Relaxed structures from a DFT study of H2 adsorbed on hydroxylated monoclinic HfO2(-111), with 2.3 terminal OH, 2.3 bridging OH and 2.3 H2O per nm²

They can include metastable forms and reference structures, such as a clean host or a free molecule. Learned potentials proposed many of the starting structures, and made any amorphous part.

A slab (H26Hf36O84), relaxed in r2SCAN+rVV10 with the first 54 atoms held:
146
Lattice="11.8704 0 0 -4.9449 11.0328 0 0 0 28" pbc="T T F"
H 5.781 0.335 5.001
H 0.175 4.016 5.002
H 6.436 7.677 5
H 2.74 1.61 5.149
H 3.403 8.965 5.148
O 3.085 2.509 5.249
H 2.27 3.106 5.204
H 9.008 5.277 5.155
O -2.521 6.178 5.25
H 8.532 6.772 5.204
O 3.746 9.864 5.249
H 2.93 10.46 5.204
O 6.57 0.337 5.549
O 0.965 4.016 5.55
O 7.226 7.679 5.548
H 7.351 2.435 5.778
H 1.745 6.111 5.779
H -3.86 9.795 5.774
O 7.866 3.129 6.224
O 2.26 6.805 6.224
O -3.345 10.486 6.223
O 10.631 0.476 6.784
O 5.026 4.154 6.785
O -0.58 7.831 6.784
O 4.208 0.469 6.934
O -1.397 4.146 6.936
O 4.867 7.824 6.936
Hf 9.511 2.274 7.338
Hf 3.906 5.952 7.338
Hf -1.699 9.63 7.337
Hf 3.778 2.548 7.42
Hf -1.828 6.225 7.42
Hf 4.438 9.903 7.42
O 8.237 0.675 7.487
O 2.632 4.353 7.487
O -2.974 8.031 7.483
Hf 6.253 0.118 7.598
O 1.75 1.951 7.561
Hf 0.649 3.796 7.598
O 8.016 5.628 7.565
Hf 6.913 7.473 7.598
O 2.41 9.307 7.561
Hf 0.501 0.396 7.899
Hf 6.766 4.074 7.9
Hf 1.161 7.751 7.899
O 5.815 2.093 8.199
O 0.21 5.771 8.199
O 6.476 9.449 8.198
O -0.583 2.231 8.48
O 5.682 5.909 8.48
O 0.077 9.586 8.479
O 8.479 3.11 8.806
O 2.873 6.789 8.806
O -2.731 10.466 8.805
O 3.739 2.848 9.46
O -1.866 6.526 9.459
O 4.399 10.204 9.46
O 6.619 0.161 9.839
O 1.014 3.84 9.84
O 7.279 7.516 9.838
O 0.205 0.294 10.022
O 6.47 3.97 10.022
O 0.865 7.648 10.022
Hf 5.462 1.994 10.361
Hf -0.143 5.671 10.36
Hf 6.122 9.35 10.36
O 4.206 0.414 10.604
Hf -0.265 2.294 10.625
O -1.399 4.091 10.605
Hf 6.001 5.97 10.617
O 4.865 7.769 10.603
Hf 0.396 9.648 10.618
O 9.647 1.683 10.817
Hf 8.511 3.484 10.812
O 4.041 5.361 10.814
Hf 2.904 7.162 10.81
O -1.563 9.039 10.813
Hf -2.701 10.841 10.808
Hf 8.393 0.101 11.04
Hf 2.788 3.779 11.04
Hf -2.817 7.458 11.037
O 1.771 1.806 11.396
O 8.037 5.481 11.396
O 2.432 9.159 11.398
O 7.234 1.938 11.574
O 1.626 5.615 11.576
O -3.978 9.295 11.57
O 4.514 2.924 11.942
O -1.09 6.603 11.941
O 5.173 10.279 11.941
O -0.249 2.648 12.641
O 6.018 6.325 12.628
O 0.415 10 12.63
O 3.229 7.22 12.943
O -2.372 10.896 12.94
O 8.842 3.543 12.95
O 2.435 3.677 13.19
O -3.173 7.361 13.182
O 3.092 11.031 13.191
Hf 1.485 1.699 13.522
Hf 7.744 5.381 13.519
Hf 2.143 9.055 13.525
Hf 7.601 1.967 13.804
Hf 1.991 5.643 13.806
Hf -3.614 9.322 13.8
O 0.239 0.138 13.86
O 5.615 1.414 13.912
O 6.504 3.819 13.858
O 0.003 5.089 13.925
O 0.898 7.495 13.864
O 6.271 8.767 13.907
Hf 4.474 3.225 13.975
Hf -1.134 6.908 13.972
Hf 5.133 10.579 13.974
Hf -1.27 3.501 14.123
Hf 4.994 7.179 14.097
Hf -0.609 10.857 14.097
O 9.644 1.611 14.478
O 4.035 5.299 14.481
O -1.57 8.978 14.482
O 3.227 1.623 14.633
O 9.48 5.324 14.624
O 3.883 8.979 14.637
O 0.417 2.634 15.191
O 6.652 6.334 15.197
O 1.047 10.008 15.199
H 0.927 3.33 15.639
H 7.168 7.039 15.628
H 1.564 10.707 15.639
O -3.938 9.054 15.848
O 7.281 1.732 15.853
O 1.671 5.399 15.856
H 11.142 0.455 16.247
H 5.973 2.656 16.202
O 5.161 3.254 16.158
H 0.364 6.321 16.199
O -0.451 6.915 16.16
H 6.63 9.985 16.198
O 5.828 10.598 16.157
H 5.508 4.152 16.258
H -0.11 7.814 16.274
H 8.075 1.726 16.395
H 2.464 5.402 16.4
H -3.145 9.053 16.391
H 9.997 4.075 16.572
H -1.522 3.427 16.717

A slab (H26Hf36O84), relaxed in r2SCAN+rVV10 with the first 54 atoms held:
146
Lattice="11.8704 0 0 -4.9449 11.0328 0 0 0 28" pbc="T T F"
H 5.781 0.335 5.001
H 0.175 4.016 5.002
H 6.436 7.677 5
H 2.74 1.61 5.149
H 3.403 8.965 5.148
O 3.085 2.509 5.249
H 2.27 3.106 5.204
H 9.008 5.277 5.155
O -2.521 6.178 5.25
H 8.532 6.772 5.204
O 3.746 9.864 5.249
H 2.93 10.46 5.204
O 6.57 0.337 5.549
O 0.965 4.016 5.55
O 7.226 7.679 5.548
H 7.351 2.435 5.778
H 1.745 6.111 5.779
H -3.86 9.795 5.774
O 7.866 3.129 6.224
O 2.26 6.805 6.224
O -3.345 10.486 6.223
O 10.631 0.476 6.784
O 5.026 4.154 6.785
O -0.58 7.831 6.784
O 4.208 0.469 6.934
O -1.397 4.146 6.936
O 4.867 7.824 6.936
Hf 9.511 2.274 7.338
Hf 3.906 5.952 7.338
Hf -1.699 9.63 7.337
Hf 3.778 2.548 7.42
Hf -1.828 6.225 7.42
Hf 4.438 9.903 7.42
O 8.237 0.675 7.487
O 2.632 4.353 7.487
O -2.974 8.031 7.483
Hf 6.253 0.118 7.598
O 1.75 1.951 7.561
Hf 0.649 3.796 7.598
O 8.016 5.628 7.565
Hf 6.913 7.473 7.598
O 2.41 9.307 7.561
Hf 0.501 0.396 7.899
Hf 6.766 4.074 7.9
Hf 1.161 7.751 7.899
O 5.815 2.093 8.199
O 0.21 5.771 8.199
O 6.476 9.449 8.198
O -0.583 2.231 8.48
O 5.682 5.909 8.48
O 0.077 9.586 8.479
O 8.479 3.11 8.806
O 2.873 6.789 8.806
O -2.731 10.466 8.805
O 3.738 2.848 9.461
O -1.867 6.527 9.46
O 4.399 10.203 9.46
O 6.619 0.161 9.839
O 1.014 3.839 9.839
O 7.279 7.517 9.839
O 0.206 0.293 10.022
O 6.471 3.97 10.022
O 0.865 7.648 10.022
Hf 5.461 1.995 10.362
Hf -0.144 5.672 10.361
Hf 6.122 9.35 10.361
O 4.206 0.414 10.606
Hf -0.264 2.292 10.618
O -1.399 4.092 10.605
Hf 6.001 5.97 10.618
O 4.866 7.769 10.606
Hf 0.397 9.648 10.618
O 9.647 1.683 10.815
Hf 8.51 3.485 10.81
O 4.041 5.362 10.814
Hf 2.904 7.163 10.811
O -1.563 9.039 10.814
Hf -2.701 10.84 10.81
Hf 8.394 0.101 11.04
Hf 2.788 3.779 11.041
Hf -2.817 7.457 11.04
O 1.772 1.805 11.399
O 8.037 5.482 11.397
O 2.432 9.16 11.398
O 7.233 1.937 11.573
O 1.627 5.615 11.574
O -3.977 9.293 11.573
O 4.515 2.929 11.943
O -1.091 6.603 11.942
O 5.175 10.281 11.942
O -0.246 2.646 12.631
O 6.018 6.322 12.631
O 0.413 9.999 12.63
O 8.835 3.544 12.943
O 3.229 7.22 12.944
O -2.376 10.899 12.943
O 2.433 3.677 13.192
O -3.172 7.355 13.19
O 3.094 11.031 13.189
Hf 1.482 1.701 13.527
Hf 7.747 5.379 13.524
Hf 2.142 9.057 13.527
Hf 7.596 1.966 13.803
Hf 1.991 5.645 13.806
Hf -3.614 9.323 13.805
O 0.237 0.141 13.864
O 5.608 1.414 13.902
O 6.505 3.818 13.868
O 0.004 5.092 13.911
O 0.897 7.496 13.865
O 6.27 8.769 13.908
Hf 4.472 3.226 13.979
Hf -1.133 6.905 13.976
Hf 5.131 10.581 13.977
Hf -1.271 3.501 14.099
Hf 4.994 7.179 14.098
Hf -0.61 10.857 14.098
O 9.639 1.623 14.481
O 4.035 5.299 14.481
O -1.57 8.977 14.48
O 3.223 1.626 14.638
O 9.487 5.306 14.636
O 3.883 8.98 14.636
O 0.387 2.654 15.199
O 6.653 6.334 15.197
O 1.048 10.014 15.197
H 0.901 3.355 15.638
H 7.166 7.036 15.636
H 1.563 10.719 15.631
O 7.265 1.68 15.845
O 1.667 5.39 15.852
O -3.939 9.068 15.851
H 5.97 2.629 16.199
O 5.168 3.24 16.158
H 0.36 6.318 16.202
O -0.45 6.92 16.159
H 6.625 9.999 16.202
O 5.816 10.602 16.158
H 11.113 0.464 16.265
H 5.533 4.13 16.265
H -0.1 7.815 16.271
H 8.059 1.69 16.388
H 2.458 5.387 16.398
H -3.148 9.066 16.397
H 8.634 4.584 16.974
H 8.42 4.124 17.521

A slab (H26Hf36O84), relaxed in r2SCAN+rVV10 with the first 54 atoms held:
146
Lattice="11.8704 0 0 -4.9449 11.0328 0 0 0 28" pbc="T T F"
H 5.781 0.335 5.001
H 0.175 4.016 5.002
H 6.436 7.677 5
H 2.74 1.61 5.149
H 3.403 8.965 5.148
O 3.085 2.509 5.249
H 2.27 3.106 5.204
H 9.008 5.277 5.155
O -2.521 6.178 5.25
H 8.532 6.772 5.204
O 3.746 9.864 5.249
H 2.93 10.46 5.204
O 6.57 0.337 5.549
O 0.965 4.016 5.55
O 7.226 7.679 5.548
H 7.351 2.435 5.778
H 1.745 6.111 5.779
H -3.86 9.795 5.774
O 7.866 3.129 6.224
O 2.26 6.805 6.224
O -3.345 10.486 6.223
O 10.631 0.476 6.784
O 5.026 4.154 6.785
O -0.58 7.831 6.784
O 4.208 0.469 6.934
O -1.397 4.146 6.936
O 4.867 7.824 6.936
Hf 9.511 2.274 7.338
Hf 3.906 5.952 7.338
Hf -1.699 9.63 7.337
Hf 3.778 2.548 7.42
Hf -1.828 6.225 7.42
Hf 4.438 9.903 7.42
O 8.237 0.675 7.487
O 2.632 4.353 7.487
O -2.974 8.031 7.483
Hf 6.253 0.118 7.598
O 1.75 1.951 7.561
Hf 0.649 3.796 7.598
O 8.016 5.628 7.565
Hf 6.913 7.473 7.598
O 2.41 9.307 7.561
Hf 0.501 0.396 7.899
Hf 6.766 4.074 7.9
Hf 1.161 7.751 7.899
O 5.815 2.093 8.199
O 0.21 5.771 8.199
O 6.476 9.449 8.198
O -0.583 2.231 8.48
O 5.682 5.909 8.48
O 0.077 9.586 8.479
O 8.479 3.11 8.806
O 2.873 6.789 8.806
O -2.731 10.466 8.805
O 3.739 2.848 9.46
O -1.866 6.526 9.459
O 4.399 10.204 9.46
O 6.619 0.161 9.839
O 1.014 3.84 9.84
O 7.279 7.516 9.838
O 0.205 0.293 10.022
O 6.47 3.97 10.022
O 0.865 7.647 10.022
Hf 5.462 1.994 10.361
Hf -0.143 5.671 10.36
Hf 6.122 9.35 10.36
O 4.206 0.414 10.604
Hf -0.265 2.294 10.625
O -1.4 4.091 10.605
Hf 6.001 5.97 10.617
O 4.865 7.769 10.603
Hf 0.396 9.648 10.618
O 9.647 1.683 10.817
Hf 8.511 3.484 10.812
O 4.041 5.361 10.814
Hf 2.904 7.162 10.81
O -1.563 9.039 10.813
Hf -2.701 10.841 10.808
Hf 8.393 0.101 11.04
Hf 2.788 3.779 11.04
Hf -2.817 7.458 11.037
O 1.771 1.806 11.396
O 8.037 5.481 11.396
O 2.432 9.159 11.397
O 7.234 1.938 11.574
O 1.626 5.614 11.576
O -3.978 9.295 11.57
O 4.514 2.924 11.942
O -1.09 6.603 11.941
O 5.173 10.279 11.941
O -0.25 2.648 12.641
O 6.017 6.324 12.628
O 0.415 10 12.63
O 3.229 7.22 12.943
O -2.373 10.896 12.94
O 8.841 3.543 12.95
O 2.435 3.677 13.19
O -3.173 7.36 13.182
O 3.092 11.03 13.191
Hf 1.484 1.699 13.522
Hf 7.744 5.381 13.519
Hf 2.143 9.055 13.525
Hf 7.601 1.967 13.803
Hf 1.991 5.643 13.806
Hf -3.614 9.322 13.8
O 0.239 0.138 13.86
O 5.614 1.414 13.912
O 6.504 3.819 13.859
O 0.003 5.089 13.925
O 0.898 7.495 13.864
O 6.27 8.767 13.906
Hf 4.474 3.224 13.976
Hf -1.134 6.908 13.972
Hf 5.132 10.579 13.974
Hf -1.271 3.501 14.123
Hf 4.994 7.179 14.097
Hf -0.609 10.857 14.097
O 9.644 1.611 14.478
O 4.035 5.299 14.481
O -1.57 8.978 14.482
O 3.227 1.623 14.633
O 9.481 5.323 14.624
O 3.883 8.979 14.637
O 0.415 2.635 15.191
O 6.652 6.334 15.197
O 1.047 10.008 15.199
H 0.926 3.331 15.639
H 7.167 7.04 15.627
H 1.563 10.706 15.639
O -3.94 9.053 15.847
O 7.281 1.732 15.853
O 1.671 5.399 15.856
H 11.142 0.454 16.247
H 5.973 2.655 16.201
O 5.16 3.252 16.157
H 0.364 6.321 16.199
O -0.451 6.917 16.16
H 6.629 9.984 16.198
O 5.828 10.597 16.157
H 5.507 4.151 16.258
H -0.107 7.815 16.273
H 8.074 1.724 16.396
H 2.465 5.403 16.399
H -3.147 9.053 16.391
H 9.981 4.066 16.58
H 10.325 3.413 16.722
